Relaxed structures: I4/mmm NbGa3(101) on P63mc CdSe(11-20)

6 cells of NbGa3(101) on 2 of CdSe(11-20), with [1-5-1] along [1-101]; the film is strained by +1.3% and −2.9% in the plane and +0.9% along its normal. The learned potential PET-MAD placed the film on the substrate, for up to three pairs of terminations. DFT then relaxed up to 6 Å on each side of the interface, with the rest of the substrate held and the rest of the film rigid, and the same atoms of each slab alone.

The interface (44 Cd, 72 Ga, 24 Nb and 44 Se atoms), relaxed in r2SCAN+rVV10:
184
Lattice="7.0487 7.4971 0 -7.0487 7.4971 0 0 0 50.4" pbc="T T F"
Se 0.739 2.359 6.91
Se -2.785 5.131 6.911
Se 4.264 5.131 6.911
Se 0.739 9.856 6.91
Cd -0.38 4.565 7.605
Cd -3.907 10.423 7.607
Cd 3.142 10.423 7.607
Cd -0.38 12.062 7.605
Cd -0.022 1.241 9.152
Se 0.823 6.218 9.245
Cd -3.549 6.252 9.151
Cd 3.5 6.252 9.151
Cd -0.022 8.738 9.152
Se -2.7 8.772 9.246
Se 4.348 8.772 9.246
Se 0.823 13.715 9.245
Se 0.837 2.482 11.36
Se -2.688 5.013 11.361
Cd -0.031 4.984 11.427
Se 4.361 5.013 11.361
Cd -3.556 10.008 11.426
Se 0.837 9.98 11.36
Cd 3.493 10.008 11.426
Cd -0.031 12.481 11.427
Cd -0.002 1.25 13.547
Cd -3.526 6.248 13.547
Se 0.87 6.248 13.547
Cd 3.523 6.248 13.547
Se -2.654 8.747 13.547
Cd -0.002 8.747 13.547
Se 4.394 8.747 13.547
Se 0.87 13.745 13.547
Se 0.87 2.499 15.711
Se -2.654 4.998 15.711
Cd -0.002 4.998 15.711
Se 4.394 4.998 15.711
Cd -3.526 9.996 15.711
Se 0.87 9.996 15.711
Cd 3.523 9.996 15.711
Cd -0.002 12.495 15.711
Cd -0.002 1.25 17.875
Cd -3.526 6.248 17.875
Se 0.87 6.248 17.875
Cd 3.523 6.248 17.875
Se -2.654 8.747 17.875
Cd -0.002 8.747 17.875
Se 4.394 8.747 17.875
Se 0.87 13.745 17.875
Se 0.87 2.499 20.039
Se -2.654 4.998 20.039
Cd -0.002 4.998 20.039
Se 4.394 4.998 20.039
Cd -3.526 9.996 20.039
Se 0.87 9.996 20.039
Cd 3.523 9.996 20.039
Cd -0.002 12.495 20.039
Cd -0.002 1.25 22.204
Cd -3.526 6.248 22.204
Se 0.87 6.248 22.204
Cd 3.523 6.248 22.204
Se -2.654 8.747 22.204
Cd -0.002 8.747 22.204
Se 4.394 8.747 22.204
Se 0.87 13.745 22.204
Cd -0.009 4.926 24.315
Cd -3.554 10.102 24.293
Cd 3.492 10.063 24.302
Cd -0.052 12.39 24.266
Se 0.866 2.438 24.408
Se -2.641 5.034 24.355
Se 4.374 5.085 24.433
Se 0.856 9.931 24.401
Se 0.937 6.167 26.447
Se -2.599 8.803 26.392
Se 0.876 13.597 26.423
Cd -0.081 1.058 26.482
Cd -3.565 6.333 26.474
Se 4.382 8.977 26.512
Cd 3.536 6.462 26.57
Cd 0.038 8.643 26.597
Se -2.392 5.475 28.697
Se 1.217 9.651 28.838
Cd 3.817 10.366 28.763
Cd 0.256 12.613 28.767
Cd 0.476 5.287 28.886
Cd -3.026 9.257 28.907
Se 0.617 1.792 28.958
Se 4.711 6.115 28.957
Ga 1.877 7.788 30.301
Ga -1.807 11.69 30.412
Ga -1.554 1.879 30.525
Ga 1.934 3.392 30.521
Ga -5.133 5.826 30.638
Ga -1.614 7.134 30.552
Nb 0.762 10.886 31.321
Nb -2.728 4.547 31.384
Nb 4.321 7.05 31.459
Nb -6.235 8.301 31.474
Nb 0.815 5.794 31.602
Nb -2.736 9.551 31.599
Ga 3.224 9.577 31.976
Ga -0.278 13.351 32.102
Ga -0.232 3.366 32.194
Ga -3.703 7.119 32.207
Ga -0.108 8.405 32.175
Ga 3.343 4.647 32.288
Ga -1.281 5.896 33.122
Ga 5.793 8.421 33.13
Ga -4.809 9.69 33.144
Ga -1.195 10.924 33.147
Ga 2.28 12.134 33.089
Ga 2.298 7.21 33.156
Ga -2.277 3.349 33.946
Ga 1.267 4.621 34.032
Ga 4.838 5.896 34.018
Ga -5.769 7.096 33.978
Ga -2.208 8.361 34.015
Ga 1.314 9.653 33.981
Nb 0.268 2.142 34.927
Nb -3.256 5.887 34.918
Nb 0.278 7.145 34.918
Nb 3.811 8.4 34.939
Nb -3.233 10.895 34.917
Nb 0.298 12.147 34.933
Ga -0.754 4.671 35.734
Ga 2.798 5.932 35.744
Ga 6.328 7.182 35.747
Ga -4.259 8.422 35.734
Ga -0.714 9.68 35.739
Ga 2.801 10.928 35.735
Ga -1.753 2.223 36.639
Ga 1.771 3.472 36.639
Ga -5.277 5.971 36.639
Ga -1.753 7.221 36.639
Ga 1.771 8.47 36.639
Ga -1.753 12.219 36.639
Ga 0.744 1.008 37.516
Ga -2.781 4.756 37.516
Ga 0.744 6.006 37.516
Ga 4.268 7.255 37.516
Ga -2.781 9.754 37.516
Ga 0.744 11.004 37.516
Nb -0.27 3.541 38.39
Nb 3.254 4.791 38.39
Nb -3.795 7.29 38.39
Nb -0.27 8.539 38.39
Nb 3.254 9.789 38.39
Nb -0.27 13.537 38.39
Ga -1.278 6.077 39.263
Ga 2.247 7.327 39.263
Ga 5.771 8.577 39.263
Ga -4.802 9.826 39.263
Ga -1.277 11.076 39.263
Ga 2.247 12.325 39.263
Ga -2.309 3.629 40.161
Ga 1.215 4.879 40.161
Ga 4.74 6.128 40.161
Ga -5.833 7.378 40.161
Ga -2.309 8.627 40.161
Ga 1.215 9.877 40.161
Ga 0.185 2.429 40.962
Ga -3.34 6.177 40.962
Ga 0.185 7.427 40.962
Ga 3.709 8.676 40.962
Ga -3.34 11.175 40.962
Ga 0.185 12.425 40.962
Nb -0.82 4.959 41.886
Nb 2.704 6.208 41.886
Nb 6.229 7.458 41.886
Nb -4.345 8.707 41.886
Nb -0.82 9.957 41.886
Nb 2.704 11.206 41.886
Ga -1.865 2.629 42.858
Ga 1.659 3.878 42.858
Ga -5.389 6.377 42.858
Ga -1.865 7.627 42.858
Ga 1.659 8.876 42.858
Ga -1.865 12.625 42.858
Ga 0.494 1.695 43.507
Ga -3.031 5.444 43.507
Ga 0.494 6.693 43.507
Ga 4.018 7.943 43.507
Ga -3.031 10.442 43.507
Ga 0.494 11.692 43.507

The strained slab of I4/mmm NbGa3(101) alone (72 Ga and 24 Nb atoms), relaxed in r2SCAN+rVV10:
96
Lattice="7.0487 7.4971 0 -7.0487 7.4971 0 0 0 26.88" pbc="T T F"
Ga -1.696 2.013 6.993
Ga 1.828 3.262 6.993
Ga -5.22 5.763 6.994
Ga -1.698 7.012 6.993
Ga 1.829 8.26 6.993
Ga -1.695 12.009 6.994
Nb 0.784 0.891 7.906
Nb -2.741 4.64 7.907
Nb 0.784 5.889 7.906
Nb 4.308 7.139 7.906
Nb -2.741 9.638 7.906
Nb 0.784 10.888 7.906
Ga -0.256 3.464 8.516
Ga 3.268 4.713 8.517
Ga -3.78 7.212 8.52
Ga -0.256 8.462 8.516
Ga 3.268 9.711 8.517
Ga -0.256 13.46 8.519
Ga -1.272 6.035 9.538
Ga 2.252 7.284 9.538
Ga 5.776 8.534 9.538
Ga -4.797 9.784 9.538
Ga -1.273 11.032 9.538
Ga 2.252 12.282 9.538
Ga -2.262 3.429 10.408
Ga 1.262 4.678 10.408
Ga 4.786 5.928 10.408
Ga -5.787 7.178 10.409
Ga -2.262 8.427 10.408
Ga 1.262 9.676 10.408
Nb 0.282 2.19 11.353
Nb -3.243 5.939 11.353
Nb 0.281 7.188 11.353
Nb 3.806 8.437 11.353
Nb -3.243 10.936 11.353
Nb 0.281 12.186 11.353
Ga -0.738 4.723 12.151
Ga 2.786 5.973 12.151
Ga 6.31 7.223 12.151
Ga -4.263 8.472 12.151
Ga -0.738 9.722 12.151
Ga 2.786 10.971 12.151
Ga -1.759 2.271 13.064
Ga 1.766 3.521 13.064
Ga -5.283 6.02 13.064
Ga -1.759 7.269 13.064
Ga 1.766 8.519 13.064
Ga -1.759 12.267 13.064
Ga 0.738 1.056 13.941
Ga -2.786 4.805 13.941
Ga 0.738 6.054 13.941
Ga 4.262 7.304 13.941
Ga -2.786 9.803 13.941
Ga 0.738 11.052 13.941
Nb -0.276 3.59 14.815
Nb 3.248 4.839 14.815
Nb -3.8 7.338 14.815
Nb -0.276 8.588 14.815
Nb 3.248 9.837 14.815
Nb -0.276 13.586 14.815
Ga -1.283 6.126 15.688
Ga 2.241 7.376 15.688
Ga 5.765 8.625 15.688
Ga -4.808 9.875 15.688
Ga -1.283 11.124 15.688
Ga 2.241 12.374 15.688
Ga -2.315 3.678 16.586
Ga 1.21 4.927 16.586
Ga 4.734 6.177 16.586
Ga -5.839 7.426 16.586
Ga -2.315 8.676 16.586
Ga 1.21 9.925 16.586
Ga 0.179 2.477 17.387
Ga -3.345 6.226 17.387
Ga 0.179 7.475 17.387
Ga 3.703 8.725 17.387
Ga -3.345 11.224 17.387
Ga 0.179 12.473 17.387
Nb -0.826 5.007 18.31
Nb 2.698 6.257 18.31
Nb 6.223 7.506 18.31
Nb -4.35 8.756 18.31
Nb -0.826 10.005 18.31
Nb 2.698 11.255 18.31
Ga -1.871 2.677 19.282
Ga 1.653 3.927 19.282
Ga -5.395 6.426 19.282
Ga -1.871 7.675 19.282
Ga 1.654 8.925 19.282
Ga -1.871 12.673 19.282
Ga 0.488 1.744 19.932
Ga -3.036 5.492 19.932
Ga 0.488 6.742 19.932
Ga 4.012 7.991 19.932
Ga -3.036 10.49 19.932
Ga 0.488 11.74 19.932

The interface (44 Cd, 72 Ga, 24 Nb and 44 Se atoms), relaxed in r2SCAN+rVV10:
184
Lattice="7.0487 7.4971 0 -7.0487 7.4971 0 0 0 50.4" pbc="T T F"
Se 0.739 2.359 6.748
Se -2.785 5.131 6.748
Se 4.264 5.131 6.748
Se 0.739 9.856 6.748
Cd -0.38 4.565 7.443
Cd -3.907 10.423 7.444
Cd 3.142 10.423 7.444
Cd -0.38 12.062 7.443
Cd -0.022 1.241 8.989
Cd -3.549 6.252 8.988
Cd 3.5 6.252 8.988
Cd -0.022 8.738 8.989
Se 0.823 6.218 9.083
Se -2.7 8.772 9.084
Se 4.348 8.772 9.084
Se 0.823 13.715 9.083
Se 0.837 2.482 11.197
Se -2.688 5.013 11.198
Se 4.361 5.013 11.198
Se 0.837 9.98 11.197
Cd -0.031 4.984 11.264
Cd -3.556 10.008 11.263
Cd 3.493 10.008 11.263
Cd -0.031 12.481 11.264
Cd -0.002 1.25 13.384
Cd -3.526 6.248 13.384
Se 0.87 6.248 13.384
Cd 3.523 6.248 13.384
Se -2.654 8.747 13.384
Cd -0.002 8.747 13.384
Se 4.394 8.747 13.384
Se 0.87 13.745 13.384
Se 0.87 2.499 15.548
Se -2.654 4.998 15.548
Cd -0.002 4.998 15.548
Se 4.394 4.998 15.548
Cd -3.526 9.996 15.548
Se 0.87 9.996 15.548
Cd 3.523 9.996 15.548
Cd -0.002 12.495 15.548
Cd -0.002 1.25 17.712
Cd -3.526 6.248 17.712
Se 0.87 6.248 17.712
Cd 3.523 6.248 17.712
Se -2.654 8.747 17.712
Cd -0.002 8.747 17.712
Se 4.394 8.747 17.712
Se 0.87 13.745 17.712
Se 0.87 2.499 19.877
Se -2.654 4.998 19.877
Cd -0.002 4.998 19.877
Se 4.394 4.998 19.877
Cd -3.526 9.996 19.877
Se 0.87 9.996 19.877
Cd 3.523 9.996 19.877
Cd -0.002 12.495 19.877
Cd -0.002 1.25 22.041
Cd -3.526 6.248 22.041
Se 0.87 6.248 22.041
Cd 3.523 6.248 22.041
Se -2.654 8.747 22.041
Cd -0.002 8.747 22.041
Se 4.394 8.747 22.041
Se 0.87 13.745 22.041
Se 0.981 2.534 24.114
Cd -0.086 4.949 24.123
Se 4.53 4.942 24.09
Cd 3.444 10.029 24.13
Se 0.827 10.028 24.202
Se -2.716 5.025 24.253
Cd -3.404 9.959 24.299
Cd 0.128 12.574 24.329
Cd 0.074 1.127 26.123
Cd 3.585 6.238 26.147
Se 0.976 6.363 26.074
Se 4.498 8.705 26.144
Cd -3.545 6.343 26.412
Cd -0.006 8.781 26.411
Se -2.62 8.803 26.58
Se 0.865 13.7 26.646
Se 1.124 2.516 28.124
Se -2.521 12.155 28.12
Se 1.168 10.442 28.159
Cd 0.388 5.083 28.272
Cd 3.772 10.027 28.283
Se -2.301 5.271 28.515
Cd -3.315 9.515 29.175
Cd -0.11 12.961 29.228
Ga 3.441 5.57 29.955
Ga 0.972 1.536 30.325
Ga 1.021 6.375 30.404
Ga -2.36 6.824 30.469
Ga 4.917 9.683 30.514
Ga 1.135 10.634 30.578
Ga -4.842 5.822 31.424
Ga -1.284 9.66 31.426
Ga 5.679 7.083 31.479
Ga 2.206 3.522 31.598
Ga -1.371 4.583 31.587
Ga 2.119 8.464 31.619
Nb -3.856 8.489 32.056
Nb -0.291 12.225 32.304
Nb 3.114 6.011 32.411
Nb -0.405 7.207 32.423
Nb -0.353 2.211 32.46
Nb 3.131 10.934 32.463
Ga -6.351 7.246 33.08
Ga -2.775 11.051 33.082
Ga 0.646 4.763 33.196
Ga -2.885 5.984 33.219
Ga 4.191 8.497 33.169
Ga 0.622 9.745 33.309
Ga -1.923 8.561 34.027
Ga 1.72 2.199 34.063
Ga 5.204 6.007 34.055
Ga 1.631 7.265 34.146
Ga 1.659 12.3 34.084
Ga -1.87 3.518 34.151
Ga -0.82 1.017 34.967
Ga 2.684 4.759 34.971
Ga -0.86 6.029 34.992
Ga -4.37 7.275 34.985
Ga 2.686 9.776 34.994
Ga -0.86 11.036 34.992
Nb -3.356 9.816 35.84
Nb 0.167 13.562 35.839
Nb 0.181 3.554 35.851
Nb -3.385 4.819 35.876
Nb 3.696 7.302 35.851
Nb 0.122 8.557 35.87
Ga 1.161 6.088 36.728
Ga -2.364 7.337 36.728
Ga -5.888 8.586 36.728
Ga 4.685 9.836 36.728
Ga 1.161 11.086 36.728
Ga -2.364 12.335 36.728
Ga 2.192 3.623 37.6
Ga -1.333 4.873 37.6
Ga -4.857 6.122 37.6
Ga 5.716 7.372 37.6
Ga 2.192 8.621 37.6
Ga -1.333 9.871 37.6
Ga -0.305 2.408 38.477
Ga 3.219 6.157 38.477
Ga -0.305 7.406 38.477
Ga -3.83 8.656 38.477
Ga 3.219 11.155 38.477
Ga -0.305 12.405 38.477
Nb 0.705 4.949 39.303
Nb -2.819 6.199 39.303
Nb -6.343 7.448 39.303
Nb 4.23 8.698 39.303
Nb 0.705 9.947 39.303
Nb -2.819 11.197 39.303
Ga 1.688 2.464 40.247
Ga -1.836 3.714 40.247
Ga 5.213 6.213 40.247
Ga 1.688 7.462 40.247
Ga -1.836 8.712 40.247
Ga 1.689 12.46 40.247
Ga -0.836 1.148 41.096
Ga 2.688 4.896 41.096
Ga -0.836 6.146 41.096
Ga -4.36 7.396 41.096
Ga 2.688 9.895 41.096
Ga -0.836 11.144 41.096
Ga 0.185 3.718 42.146
Ga -3.339 4.967 42.146
Ga 3.71 7.467 42.146
Ga 0.185 8.716 42.146
Ga -3.339 9.966 42.146
Ga 0.185 13.714 42.146
Nb -2.301 2.546 42.755
Nb 1.223 6.294 42.755
Nb -2.301 7.544 42.755
Nb -5.825 8.793 42.755
Nb 1.223 11.292 42.755
Nb -2.301 12.542 42.755
Ga 2.282 3.943 43.71
Ga -1.243 5.193 43.71
Ga -4.767 6.442 43.71
Ga 5.806 7.692 43.71
Ga 2.282 8.941 43.71
Ga -1.243 10.191 43.71

The strained slab of I4/mmm NbGa3(101) alone (72 Ga and 24 Nb atoms), relaxed in r2SCAN+rVV10:
96
Lattice="7.0487 7.4971 0 -7.0487 7.4971 0 0 0 26.88" pbc="T T F"
Ga 0.93 5.418 6.911
Ga -2.595 6.668 6.911
Ga -6.119 7.917 6.911
Ga 4.454 9.166 6.911
Ga 0.93 10.416 6.911
Ga -2.595 11.666 6.911
Ga 2.123 3.303 7.62
Ga -1.402 4.553 7.62
Ga -4.926 5.802 7.62
Ga 5.647 7.052 7.62
Ga 2.123 8.301 7.62
Ga -1.402 9.551 7.62
Nb -0.305 2.269 8.596
Nb 3.219 6.018 8.596
Nb -0.305 7.267 8.596
Nb -3.829 8.517 8.596
Nb 3.219 11.016 8.596
Nb -0.305 12.265 8.596
Ga 0.692 4.802 9.476
Ga -2.832 6.051 9.476
Ga -6.357 7.301 9.476
Ga 4.216 8.55 9.476
Ga 0.692 9.8 9.476
Ga -2.832 11.049 9.476
Ga 1.722 2.341 10.314
Ga -1.803 3.59 10.314
Ga 5.246 6.089 10.314
Ga 1.722 7.339 10.314
Ga -1.803 8.588 10.314
Ga 1.722 12.337 10.314
Ga -0.791 1.113 11.188
Ga 2.734 4.861 11.188
Ga -0.791 6.111 11.188
Ga -4.315 7.36 11.188
Ga 2.734 9.859 11.188
Ga -0.791 11.109 11.188
Nb 0.218 3.643 12.073
Nb -3.306 4.893 12.073
Nb 3.743 7.392 12.073
Nb 0.218 8.641 12.073
Nb -3.306 9.891 12.073
Nb 0.219 13.639 12.073
Ga 1.218 6.171 12.946
Ga -2.307 7.421 12.946
Ga -5.831 8.67 12.946
Ga 4.742 9.92 12.946
Ga 1.218 11.169 12.946
Ga -2.307 12.419 12.946
Ga 2.249 3.707 13.818
Ga -1.276 4.956 13.818
Ga -4.8 6.206 13.818
Ga 5.773 7.455 13.818
Ga 2.249 8.705 13.818
Ga -1.276 9.954 13.818
Ga -0.248 2.492 14.694
Ga 3.276 6.24 14.694
Ga -0.248 7.49 14.694
Ga -3.773 8.739 14.694
Ga 3.276 11.239 14.694
Ga -0.248 12.488 14.694
Nb 0.762 5.033 15.521
Nb -2.762 6.282 15.521
Nb -6.286 7.532 15.521
Nb 4.287 8.781 15.521
Nb 0.762 10.031 15.521
Nb -2.762 11.28 15.521
Ga 1.746 2.548 16.464
Ga -1.779 3.797 16.464
Ga 5.27 6.296 16.464
Ga 1.746 7.546 16.464
Ga -1.779 8.796 16.464
Ga 1.745 12.544 16.464
Ga -0.779 1.232 17.313
Ga 2.746 4.98 17.313
Ga -0.779 6.229 17.313
Ga -4.303 7.479 17.313
Ga 2.745 9.978 17.313
Ga -0.779 11.228 17.313
Ga 0.242 3.801 18.364
Ga -3.282 5.051 18.364
Ga 3.767 7.55 18.364
Ga 0.242 8.8 18.364
Ga -3.282 10.049 18.364
Ga 0.242 13.798 18.364
Nb 1.28 1.38 18.972
Nb -2.244 2.629 18.972
Nb 4.805 5.128 18.972
Nb 1.28 6.378 18.972
Nb -2.244 7.627 18.972
Nb 1.28 11.376 18.972
Ga 2.339 4.027 19.928
Ga -1.186 5.276 19.928
Ga -4.71 6.526 19.928
Ga 5.863 7.775 19.928
Ga 2.339 9.025 19.928
Ga -1.186 10.274 19.928
